Relaxed structures: Pnma LaGaO3(001) on I-42d CuInS2(110)

2 cells of LaGaO3(001) on 2 of CuInS2(110), with [010] along [1-10]; the film is strained by +1.1% and +0.0% in the plane and −0.2% along its normal. The learned potential PET-MAD placed the film on the substrate, for up to three pairs of terminations. DFT then relaxed up to 6 Å on each side of the interface, with the rest of the substrate held and the rest of the film rigid, and the same atoms of each slab alone.

The interface (24 Cu, 28 Ga, 24 In, 28 La, 84 O and 48 S atoms), relaxed in r2SCAN+rVV10:
236
Lattice="4.4591 6.3681 0 -9.0945 6.3681 0 0 0 56" pbc="T T F"
S 1.046 3.769 7.321
S -1.272 10.137 7.321
S -1.075 0.843 7.445
S -3.393 7.211 7.445
Cu -0.854 2.984 8.121
In -5.427 5.997 8.053
In 1.35 5.997 8.053
Cu -3.172 9.352 8.121
Cu -4.719 3.312 9.303
Cu 2.058 3.312 9.303
S -2.435 3.916 9.39
S -4.753 10.284 9.39
In -9.027 6.399 9.47
In -2.251 6.399 9.47
S -6.765 7.344 9.61
S 0.012 7.344 9.61
S -5.639 4.064 11.296
S 1.138 4.064 11.296
In -1.183 3.179 11.405
Cu -5.688 6.367 11.405
Cu 1.089 6.367 11.405
In -3.501 9.547 11.405
S -3.504 7.072 11.53
S 3.273 7.072 11.53
S -6.908 7.072 13.242
S -0.131 7.072 13.242
Cu 0 0 13.354
In -4.547 3.184 13.354
In 2.229 3.184 13.354
Cu -2.318 6.368 13.354
S -2.231 4.072 13.467
S -4.549 10.441 13.467
S -1.072 0.888 15.185
S -3.39 7.256 15.185
Cu -1.159 3.184 15.298
In -5.706 6.368 15.298
In 1.071 6.368 15.298
Cu -3.477 9.552 15.298
S 1.028 3.888 15.411
S -1.29 10.256 15.411
S -2.36 3.888 17.129
S -4.678 10.256 17.129
In 0 0 17.241
Cu -4.547 3.184 17.241
Cu 2.23 3.184 17.241
In -2.318 6.368 17.241
S -6.778 7.256 17.354
S -0.001 7.257 17.354
S -5.619 4.072 19.072
S 1.157 4.073 19.072
In -1.159 3.184 19.185
Cu -5.706 6.368 19.185
Cu 1.071 6.368 19.185
In -3.477 9.552 19.185
S -3.519 7.072 19.298
S 3.257 7.072 19.298
S -6.908 7.072 21.016
S -0.131 7.072 21.016
Cu 0 0 21.128
In -4.547 3.184 21.128
In 2.23 3.184 21.128
Cu -2.318 6.368 21.128
S -2.231 4.072 21.241
S -4.549 10.441 21.241
S -1.072 0.888 22.959
S -3.39 7.256 22.959
Cu -1.159 3.184 23.072
In -5.706 6.368 23.072
In 1.071 6.368 23.072
Cu -3.477 9.552 23.072
S 1.028 3.888 23.185
S -1.29 10.256 23.185
S -2.374 3.875 24.879
S -4.707 10.239 24.878
Cu 2.195 3.219 25.049
In -2.309 6.354 25.021
Cu -0.076 9.512 24.992
In -4.611 12.713 24.99
S 0.007 7.243 25.146
S -6.779 7.296 25.121
S -5.635 4.12 26.748
In -1.173 3.117 26.91
S 1.084 4.147 26.85
Cu -5.691 6.393 26.926
In -3.431 9.53 26.885
Cu 1.018 6.433 27.064
S 3.254 7.023 27.052
S -3.492 7.064 27.106
Cu -8.724 6.152 28.37
Cu -1.983 6.313 28.612
In 1.994 3.065 28.847
S -2.3 4.055 28.88
S -6.738 7.01 28.882
S 0.029 7.326 28.918
S -4.654 10.356 28.867
In -4.843 3.467 28.997
O 0.052 2.528 30.127
O -4.747 5.277 30.224
O -2.117 9.16 30.2
O 2.159 5.728 30.308
La 0 4.899 30.893
O -2.318 6.451 30.936
La -4.358 7.878 30.923
O -6.63 9.478 30.948
La -2.086 1.574 31.026
La -6.908 4.915 31.255
Ga -1.117 7.992 31.334
Ga -3.349 4.803 31.391
Ga 3.35 4.796 31.389
Ga -7.902 8.034 31.379
O -4.112 2.964 31.524
O -8.928 6.346 31.566
O -1.789 4.128 32.345
O -6.342 7.219 32.313
O -4.415 9.986 32.293
O 0.036 6.77 32.386
O 0.45 2.415 32.933
O -4.126 5.576 32.928
O -2.119 8.462 32.89
O 2.449 5.203 32.996
O -2.1 1.554 33.524
O -6.68 4.763 33.633
Ga -1.023 3.185 33.949
La -4.522 3.24 34.031
La -2.044 6.277 33.974
Ga 1.204 6.349 33.956
Ga -5.561 6.355 33.984
La -6.584 9.423 33.994
Ga -3.337 9.534 33.97
La -0.029 0.1 34.088
O -4.506 7.989 34.338
O 0.016 4.816 34.383
O -2.461 3.834 35.182
O -6.99 7.043 35.196
O 0.099 7.476 35.197
O -4.468 10.637 35.198
O -0.218 2.24 35.541
O -2.184 9.086 35.534
O -4.758 5.436 35.554
O 2.359 5.93 35.555
O -2.247 6.401 36.351
O -6.794 9.585 36.351
La -2.263 1.669 36.703
Ga -3.313 4.777 36.737
La -6.811 4.854 36.703
Ga -7.861 7.962 36.737
Ga -1.084 7.962 36.736
Ga -5.631 11.146 36.736
La 0.187 4.704 36.775
La -4.36 7.888 36.775
O -4.381 3.156 37.124
O -8.928 6.34 37.124
O -1.893 4.148 37.974
O -0.018 6.863 37.987
O -6.441 7.332 37.974
O -4.565 10.047 37.987
O 0.38 2.556 38.249
O 2.255 5.27 38.234
O -4.167 5.74 38.249
O -2.292 8.454 38.234
O -2.108 1.564 39.099
O -6.655 4.748 39.099
La 0.011 0.079 39.521
Ga -1.04 3.186 39.486
La -4.537 3.263 39.521
La -2.088 6.296 39.45
Ga -5.587 6.37 39.486
Ga 1.19 6.37 39.486
La -6.635 9.48 39.45
Ga -3.358 9.554 39.486
O 0.027 4.809 39.873
O -4.52 7.993 39.873
O -2.46 3.818 40.721
O -7.007 7.002 40.721
O 0.123 7.472 40.733
O -4.424 10.657 40.733
O -0.186 2.224 40.999
O -4.733 5.408 40.999
O 2.397 5.88 40.985
O -2.15 9.064 40.985
O -2.247 6.401 41.847
O -6.794 9.585 41.847
La -2.263 1.669 42.2
Ga -3.313 4.777 42.234
La -6.811 4.854 42.2
Ga -7.861 7.962 42.234
Ga -1.084 7.962 42.233
Ga -5.631 11.146 42.233
La 0.187 4.704 42.271
La -4.36 7.888 42.271
O -4.381 3.156 42.62
O -8.928 6.34 42.62
O -1.893 4.148 43.47
O -0.018 6.863 43.483
O -6.441 7.332 43.47
O -4.565 10.047 43.483
O 0.381 2.574 43.746
O 2.241 5.256 43.736
O -4.166 5.758 43.746
O -2.306 8.44 43.736
O -2.047 1.522 44.647
O -6.594 4.706 44.647
La -0.015 0.097 45.008
Ga -1.029 3.198 44.987
La -4.562 3.281 45.008
La -2.127 6.325 45.011
Ga -5.576 6.382 44.987
Ga 1.182 6.361 44.989
La -6.674 9.509 45.011
Ga -3.365 9.545 44.989
O -0.045 4.865 45.383
O -4.592 8.049 45.383
O -2.494 3.847 46.087
O -7.041 7.031 46.087
O 0.077 7.515 46.094
O -4.47 10.699 46.094
O -0.065 2.339 46.543
O -4.612 5.523 46.543
O 2.323 5.747 46.541
O -2.224 8.931 46.541
O 2.25 3.259 47.632
O -2.298 6.443 47.632
Ga -3.182 4.607 47.689
Ga -7.729 7.791 47.689
Ga -0.874 7.903 47.694
Ga -5.421 11.087 47.694
La -2.163 1.604 47.762
La 0.128 4.746 47.787
La -6.71 4.788 47.762
La -4.419 7.93 47.787
O -0.105 0.162 48.078
O -4.652 3.346 48.078
O -1.8 3.769 48.681
O 0.385 6.887 48.685
O -6.347 6.953 48.681
O -4.163 10.071 48.685

The strained slab of Pnma LaGaO3(001) alone (28 Ga, 28 La and 84 O atoms), relaxed in r2SCAN+rVV10:
140
Lattice="4.4591 6.3681 0 -9.0945 6.3681 0 0 0 32" pbc="T T F"
O -0.28 2.614 6.817
O -4.827 5.798 6.818
O 1.986 5.861 6.815
O -2.562 9.044 6.815
O -2.001 6.237 7.446
O -6.548 9.422 7.447
La -2.215 1.641 7.696
La -6.762 4.825 7.697
La 0.07 4.786 7.724
La -4.477 7.971 7.725
Ga 1.092 1.774 7.806
Ga 3.247 4.856 7.803
Ga -3.455 4.958 7.806
Ga -1.301 8.04 7.803
O -4.365 3.141 7.864
O -8.913 6.325 7.864
O -2.04 4.026 8.915
O 0.058 7.027 8.925
O -6.587 7.21 8.914
O -4.489 10.211 8.925
O 0.398 2.523 9.413
O 2.299 5.247 9.407
O -4.149 5.708 9.413
O -2.249 8.431 9.407
O -2.047 1.521 10.121
O -6.593 4.705 10.121
La 0.036 0.058 10.46
La -4.51 3.242 10.46
Ga -1.065 3.185 10.505
La -2.08 6.29 10.488
Ga -5.613 6.369 10.505
Ga 1.184 6.396 10.502
La -6.628 9.475 10.488
Ga -3.363 9.58 10.502
O -0.055 4.869 10.811
O -4.603 8.054 10.81
O -2.493 3.829 11.708
O -7.04 7.013 11.708
O 0.096 7.51 11.717
O -4.451 10.694 11.717
O 2.329 5.892 12.045
O -2.218 9.076 12.045
O -0.207 2.289 12.057
O -4.754 5.474 12.057
O -2.256 6.408 12.858
O -6.803 9.592 12.858
La -2.272 1.677 13.21
Ga -3.322 4.785 13.245
La -6.82 4.861 13.21
Ga -7.87 7.969 13.245
Ga -1.093 7.969 13.243
Ga -5.64 11.153 13.243
La 0.178 4.711 13.282
La -4.369 7.895 13.282
O -4.39 3.163 13.631
O -8.937 6.347 13.631
O -1.902 4.155 14.481
O -0.027 6.87 14.494
O -6.45 7.339 14.481
O -4.574 10.054 14.494
O 2.246 5.277 14.741
O -2.301 8.461 14.741
O 0.371 2.563 14.757
O -4.176 5.747 14.757
O -2.117 1.571 15.606
O -6.664 4.755 15.606
La 0.002 0.086 16.028
Ga -1.049 3.193 15.993
La -4.546 3.27 16.028
La -2.097 6.303 15.957
Ga -5.596 6.377 15.993
Ga 1.181 6.377 15.993
La -6.644 9.487 15.957
Ga -3.367 9.561 15.993
O 0.018 4.816 16.38
O -4.529 8 16.38
O -2.469 3.825 17.228
O -7.016 7.009 17.228
O 0.114 7.48 17.24
O -4.433 10.664 17.24
O -0.195 2.232 17.506
O -4.742 5.416 17.506
O 2.388 5.887 17.492
O -2.159 9.072 17.492
O -2.256 6.408 18.354
O -6.803 9.592 18.354
La -2.272 1.677 18.707
Ga -3.322 4.785 18.741
La -6.82 4.861 18.707
Ga -7.87 7.969 18.741
Ga -1.093 7.969 18.74
Ga -5.64 11.153 18.74
La 0.178 4.711 18.778
La -4.369 7.895 18.778
O -4.39 3.163 19.127
O -8.937 6.347 19.127
O -1.902 4.155 19.977
O -0.027 6.87 19.99
O -6.45 7.339 19.977
O -4.574 10.054 19.99
O 2.232 5.263 20.243
O -2.315 8.447 20.243
O 0.372 2.581 20.253
O -4.175 5.765 20.253
O -2.056 1.529 21.154
O -6.603 4.713 21.154
La -0.024 0.105 21.516
Ga -1.038 3.205 21.494
La -4.571 3.289 21.516
La -2.136 6.332 21.518
Ga -5.585 6.39 21.494
Ga 1.173 6.368 21.496
La -6.683 9.516 21.518
Ga -3.374 9.552 21.496
O -0.054 4.872 21.89
O -4.601 8.056 21.89
O -2.503 3.854 22.594
O -7.05 7.038 22.594
O 0.068 7.522 22.602
O -4.479 10.706 22.602
O 2.314 5.754 23.048
O -2.233 8.938 23.048
O -0.074 2.346 23.05
O -4.621 5.53 23.05
O 2.241 3.266 24.139
O -2.307 6.45 24.139
Ga -3.191 4.614 24.197
Ga -7.738 7.798 24.197
Ga -0.883 7.91 24.201
Ga -5.43 11.094 24.201
La -2.172 1.611 24.269
La -6.719 4.795 24.269
La 0.119 4.753 24.294
La -4.428 7.938 24.294
O -0.114 0.169 24.585
O -4.661 3.353 24.585
O -1.809 3.776 25.188
O 0.376 6.894 25.192
O -6.356 6.96 25.188
O -4.172 10.078 25.192

The interface (24 Cu, 28 Ga, 24 In, 28 La, 84 O and 48 S atoms), relaxed in r2SCAN+rVV10:
236
Lattice="4.4591 6.3681 0 -9.0945 6.3681 0 0 0 56" pbc="T T F"
S 1.046 3.769 6.964
S -1.272 10.137 6.964
S -1.075 0.843 7.087
S -3.393 7.211 7.087
In -5.427 5.997 7.696
In 1.35 5.997 7.696
Cu -0.854 2.984 7.764
Cu -3.172 9.352 7.764
Cu -4.719 3.312 8.945
Cu 2.058 3.312 8.945
S -2.435 3.916 9.033
S -4.753 10.284 9.033
In -9.027 6.399 9.113
In -2.251 6.399 9.113
S -6.765 7.344 9.253
S 0.012 7.344 9.253
S -5.639 4.064 10.938
S 1.138 4.064 10.938
In -1.183 3.179 11.047
Cu -5.688 6.367 11.047
Cu 1.089 6.367 11.047
In -3.501 9.547 11.047
S -3.504 7.072 11.172
S 3.273 7.072 11.172
S -6.908 7.072 12.884
S -0.131 7.072 12.884
Cu 0 0 12.997
In -4.547 3.184 12.997
In 2.229 3.184 12.997
Cu -2.318 6.368 12.997
S -2.231 4.072 13.11
S -4.549 10.441 13.11
S -1.072 0.888 14.828
S -3.39 7.256 14.828
Cu -1.159 3.184 14.94
In -5.706 6.368 14.94
In 1.071 6.368 14.94
Cu -3.477 9.552 14.94
S 1.028 3.888 15.053
S -1.29 10.256 15.053
S -2.36 3.888 16.771
S -4.678 10.256 16.771
In 0 0 16.884
Cu -4.547 3.184 16.884
Cu 2.23 3.184 16.884
In -2.318 6.368 16.884
S -6.778 7.256 16.997
S -0.001 7.257 16.997
S -5.619 4.072 18.715
S 1.157 4.073 18.715
In -1.159 3.184 18.828
Cu -5.706 6.368 18.828
Cu 1.071 6.368 18.828
In -3.477 9.552 18.828
S -3.519 7.072 18.94
S 3.257 7.072 18.94
S -6.908 7.072 20.658
S -0.131 7.072 20.658
Cu 0 0 20.771
In -4.547 3.184 20.771
In 2.23 3.184 20.771
Cu -2.318 6.368 20.771
S -2.231 4.072 20.884
S -4.549 10.441 20.884
S -1.072 0.888 22.602
S -3.39 7.256 22.602
Cu -1.159 3.184 22.715
In -5.706 6.368 22.715
In 1.071 6.368 22.715
Cu -3.477 9.552 22.715
S 1.028 3.888 22.827
S -1.29 10.256 22.827
S -2.447 3.937 24.465
Cu -6.764 9.466 24.569
S -4.613 10.237 24.567
In -2.329 6.412 24.68
S -0.027 7.332 24.744
In -4.635 12.711 24.65
Cu -4.65 3.282 24.795
S -6.764 7.196 24.802
S 1.187 4.176 26.249
In -1.08 3.266 26.387
Cu 1.004 6.452 26.605
Cu -5.752 6.339 26.73
S -3.576 7.081 26.71
S 3.214 7.159 26.684
In -3.44 9.542 26.669
S -5.556 4.02 26.791
Cu -8.756 6.3 28.032
In 2.069 3.327 28.35
S -2.113 4.189 28.429
In 0.454 9.006 28.396
S -0.196 6.709 28.53
S -6.833 7.271 28.502
Cu -2.45 6.545 28.649
S -4.693 10.514 28.576
O 1.127 4.08 30.119
O -3.52 7.389 30.18
O 1.229 8.606 30.511
O -7.571 5.318 30.72
La -1.14 3.201 31.222
O -3.645 4.876 31.241
La -5.618 6.402 31.165
La 1.102 6.362 31.35
O 0.866 1.701 31.371
Ga -2.452 6.474 31.411
La -3.438 9.541 31.367
Ga 2.094 3.259 31.495
Ga -4.44 3.209 31.631
O 3.28 4.967 31.641
Ga -8.907 6.321 31.562
O -1.282 8.169 31.668
O -1.114 5.412 32.259
O -5.671 8.598 32.346
O -1.389 1.156 32.531
O -5.796 4.342 32.654
O 1.115 3.91 32.962
O -3.412 7.044 32.983
O -3.589 2.822 33.233
O -8.218 5.999 33.284
O 0.871 6.529 33.818
O -3.629 9.697 33.838
Ga -2.367 1.701 34.163
La 0.953 1.77 34.183
Ga -6.915 4.901 34.175
Ga -0.078 4.891 34.169
La 3.315 4.86 34.177
La -3.611 4.962 34.189
Ga -4.622 8.066 34.16
La -1.249 8.058 34.181
O -1.175 3.309 34.452
O -5.756 6.512 34.48
O 3.238 6.987 35.363
O -1.313 10.174 35.394
O -1.168 5.896 35.492
O -5.711 9.087 35.49
O 1.179 4.371 35.572
O -3.373 7.547 35.576
O 1.005 8.552 35.794
O -3.547 11.733 35.809
O 1.061 1.691 36.543
O -3.486 4.875 36.543
Ga -0.1 0.134 36.929
Ga -4.647 3.318 36.929
Ga 2.13 3.318 36.928
La 1.079 6.425 36.895
Ga -2.418 6.502 36.928
La -3.468 9.609 36.895
La -1.367 3.398 36.967
La -5.914 6.582 36.967
O 3.2 4.944 37.316
O -1.347 8.128 37.316
O -1.177 1.253 38.166
O 0.732 3.944 38.179
O -5.724 4.437 38.166
O -3.815 7.128 38.179
O -3.451 2.845 38.441
O -1.542 5.535 38.426
O -7.998 6.029 38.441
O -6.089 8.719 38.426
O 0.927 6.535 39.291
O -3.62 9.719 39.291
La 0.908 1.805 39.642
La -3.64 4.989 39.642
Ga -2.373 1.726 39.678
La 3.354 4.834 39.713
Ga -6.92 4.91 39.678
Ga -0.144 4.91 39.678
La -1.193 8.018 39.713
Ga -4.691 8.094 39.678
O -1.213 3.284 40.064
O -5.76 6.468 40.064
O 1.257 4.284 40.925
O 3.165 6.976 40.912
O -3.29 7.468 40.925
O -1.382 10.16 40.912
O -1.017 5.877 41.177
O 0.89 8.567 41.191
O -5.564 9.061 41.177
O -3.657 11.751 41.191
O 1.061 1.691 42.039
O -3.486 4.875 42.039
Ga -0.1 0.134 42.426
Ga -4.647 3.318 42.426
Ga 2.13 3.318 42.425
La 1.079 6.425 42.391
Ga -2.418 6.502 42.425
La -3.468 9.609 42.391
La -1.367 3.398 42.463
La -5.914 6.582 42.463
O 3.2 4.944 42.812
O -1.347 8.128 42.812
O -1.177 1.253 43.662
O 0.732 3.944 43.675
O -5.724 4.437 43.662
O -3.815 7.128 43.675
O -1.521 5.495 43.831
O -6.068 8.679 43.831
O -3.489 2.865 44.016
O -8.036 6.05 44.016
O 0.905 6.62 44.836
O -3.642 9.804 44.836
Ga -2.332 1.706 45.124
Ga -6.879 4.89 45.124
La 3.256 4.841 45.208
Ga -0.177 4.914 45.165
La -1.291 8.025 45.208
Ga -4.724 8.098 45.165
La 1.001 1.833 45.252
La -3.546 5.017 45.252
O -1.294 3.263 45.57
O -5.841 6.447 45.57
O 3.279 6.99 46.332
O -1.268 10.174 46.332
O -1.258 5.944 46.366
O -5.805 9.128 46.366
O 1.077 4.357 46.454
O -3.47 7.541 46.454
O 0.957 8.62 47.196
O -3.59 11.805 47.196
O 0.991 1.892 47.826
O -3.557 5.077 47.826
La -1.219 3.097 47.993
Ga -2.074 6.207 48.038
La -5.766 6.281 47.993
La 1.056 6.261 48.024
Ga 4.129 6.406 47.98
Ga -6.622 9.391 48.038
La -3.491 9.445 48.024
Ga -0.419 9.59 47.98
O 2.99 4.781 48.334
O -1.558 7.965 48.334
O -1.457 1.033 49.033
O -6.005 4.217 49.033
O -0.805 5.177 48.978
O -5.352 8.361 48.978

The strained slab of Pnma LaGaO3(001) alone (28 Ga, 28 La and 84 O atoms), relaxed in r2SCAN+rVV10:
140
Lattice="4.4591 6.3681 0 -9.0945 6.3681 0 0 0 32" pbc="T T F"
O -3.292 2.367 6.689
O 0.548 4.562 6.717
O -7.84 5.551 6.689
O -4.001 7.747 6.716
O 1.194 1.81 7.412
O -3.352 4.995 7.41
La -1.342 3.479 7.634
La -5.891 6.663 7.633
Ga 0.091 0.161 7.734
Ga -4.455 3.346 7.734
Ga 1.827 3.551 7.673
La 0.915 6.642 7.704
Ga -2.721 6.735 7.672
La -3.632 9.826 7.704
O 3.254 4.802 7.845
O -1.294 7.985 7.844
O -1.27 1.171 8.571
O -5.817 4.354 8.57
O -1.29 5.481 9.063
O -5.837 8.666 9.062
O 1.045 3.89 9.342
O -3.503 7.074 9.342
O -3.586 2.825 9.383
O -8.133 6.008 9.383
O 0.98 6.572 10.131
O -3.566 9.755 10.131
La 3.261 4.822 10.424
La -1.287 8.006 10.424
Ga -2.394 1.741 10.526
La 1.018 1.788 10.465
Ga -6.941 4.925 10.526
Ga -0.114 4.915 10.476
La -3.529 4.972 10.465
Ga -4.661 8.099 10.476
O -1.199 3.233 10.787
O -5.747 6.418 10.787
O 3.243 6.958 11.624
O -1.304 10.142 11.624
O 1.188 4.373 11.864
O -1.116 5.895 11.877
O -3.359 7.557 11.864
O -5.663 9.079 11.877
O 0.975 8.575 12.08
O -3.572 11.759 12.08
O 1.06 1.701 12.843
O -3.488 4.886 12.843
Ga -0.102 0.144 13.23
Ga -4.649 3.328 13.23
Ga 2.128 3.329 13.229
La 1.078 6.436 13.195
Ga -2.419 6.513 13.229
La -3.469 9.62 13.195
La -1.368 3.408 13.267
La -5.916 6.592 13.267
O 3.199 4.954 13.616
O -1.349 8.138 13.616
O -1.179 1.263 14.466
O 0.731 3.954 14.479
O -5.726 4.447 14.466
O -3.817 7.138 14.479
O -3.452 2.855 14.742
O -1.543 5.545 14.726
O -8 6.039 14.742
O -6.09 8.729 14.726
O 0.925 6.546 15.591
O -3.622 9.73 15.591
La 0.906 1.815 15.943
La -3.641 4.999 15.943
Ga -2.374 1.736 15.978
La 3.353 4.845 16.013
Ga -6.922 4.92 15.978
Ga -0.145 4.92 15.978
La -1.195 8.029 16.013
Ga -4.692 8.104 15.978
O -1.214 3.294 16.365
O -5.762 6.478 16.365
O 1.256 4.295 17.226
O 3.163 6.986 17.213
O -3.292 7.479 17.226
O -1.384 10.17 17.213
O -1.018 5.888 17.477
O 0.889 8.578 17.491
O -5.566 9.072 17.477
O -3.658 11.762 17.491
O 1.06 1.701 18.339
O -3.488 4.886 18.339
Ga -0.102 0.144 18.726
Ga -4.649 3.328 18.726
Ga 2.128 3.329 18.725
La 1.078 6.436 18.692
Ga -2.419 6.513 18.725
La -3.469 9.62 18.692
La -1.368 3.408 18.763
La -5.916 6.592 18.763
O 3.199 4.954 19.112
O -1.349 8.138 19.112
O -1.179 1.263 19.962
O 0.731 3.954 19.975
O -5.726 4.447 19.962
O -3.817 7.138 19.975
O -1.522 5.506 20.131
O -6.07 8.69 20.131
O -3.491 2.876 20.316
O -8.038 6.06 20.316
O 0.903 6.631 21.137
O -3.644 9.815 21.137
Ga -2.333 1.717 21.425
Ga -6.881 4.901 21.425
Ga -0.179 4.925 21.466
La 3.255 4.852 21.508
La -1.292 8.036 21.508
Ga -4.726 8.109 21.466
La 0.999 1.844 21.552
La -3.548 5.027 21.552
O -1.295 3.274 21.87
O -5.842 6.458 21.87
O 3.278 7.001 22.632
O -1.269 10.185 22.632
O -1.259 5.955 22.667
O -5.807 9.139 22.667
O 1.076 4.367 22.754
O -3.471 7.552 22.754
O 0.955 8.631 23.496
O -3.592 11.815 23.496
O 0.989 1.903 24.127
O -3.558 5.087 24.127
La -1.22 3.108 24.293
Ga -2.076 6.217 24.339
La -5.767 6.292 24.293
La 1.055 6.272 24.325
Ga 4.127 6.417 24.28
Ga -6.623 9.402 24.339
La -3.493 9.456 24.325
Ga -0.42 9.601 24.28
O 2.988 4.792 24.634
O -1.559 7.976 24.634
O -1.459 1.043 25.334
O -6.006 4.227 25.334
O -0.807 5.188 25.279
O -5.354 8.371 25.279
